Crystal record: Rb5RhSO2 (P4/mmm)

This crystal was built from Rb5RhSeO2 (P4/mmm; itself a constructed crystal) by replacing Se by S.

We optimised the atoms and lattice with plane-wave r2SCAN in VASP, keeping the symmetry. We then ran the hybrid HSE06 (VASP) on the result.

Computing times, on virtual CPUs of a shared Intel Xeon server
Method | k-points | One run
r2SCAN (VASP) | 5×5×3 | 5.2 min on 2 CPUs
HSE06 (VASP) | 3×3×2 | 3.9 min on 16 CPUs
DD-r2SCANH (VASP) | 3×3×2 | 4.1 min on 16 CPUs
One run is the wall time to compute the 9-atom cell from scratch, at fixed geometry with those k-points, plus any analysis of its bands, orbitals and charges, which differs between methods. One run of DD-r2SCANH (VASP) leaves out the run for its permittivity.

The formation energy's elemental references include the S8 molecule. Bulk Rb5RhSO2 was computed with parallel spins. At its relaxed geometry under PBEsol, one antiparallel start ends within 15 meV per magnetic atom, so the true order is left open.

The crystal is tetragonal (P4/mmm). Its primitive cell in JSON:
{"lattice_angstrom": [[5.5496, 0.0, 0.0], [0.0, 5.5496, 0.0], [0.0, 0.0, 9.2247]], "species": ["O", "O", "S", "Rb", "Rb", "Rb", "Rb", "Rb", "Rh"], "fractional": [[0.0, 0.0, 0.2962], [0.0, 0.0, 0.7038], [0.5, 0.5, 0.0], [0.0, 0.0, 0.0], [0.0, 0.5, 0.2572], [0.0, 0.5, 0.7428], [0.5, 0.0, 0.2572], [0.5, 0.0, 0.7428], [0.0, 0.0, 0.5]]}

At 0 K, PBEsol in the program VASP finds no imaginary vibration at the zone centre, though the machine-learned potential SevenNet-l3i5+D3(BJ) finds it unstable, with imaginary vibration at the zone centre (down to 26i cm⁻¹).

Band gap (eV): r2SCAN gives 1.66, HSE06 gives 2.50
Formation energy (eV/atom): r2SCAN gives −1.110
Spin moment per atom (μB): r2SCAN gives 0.22, HSE06 gives 0.22
Volume per atom (Å³): r2SCAN gives 31.57

In r2SCAN the valence edge is mainly Rh d and O p; the conduction edge is mainly Rh d. The hybrid DD-r2SCANH in the program VASP disagrees on the band gap, giving 3.69 eV. PBEsol in the program VASP disagrees on the band gap, giving 0.83 eV. mBJ in the program VASP has no result, as it failed a test of convergence. PBEsol+DMFT in the program w2dynamics has no result, as its Monte Carlo chains stayed in different states.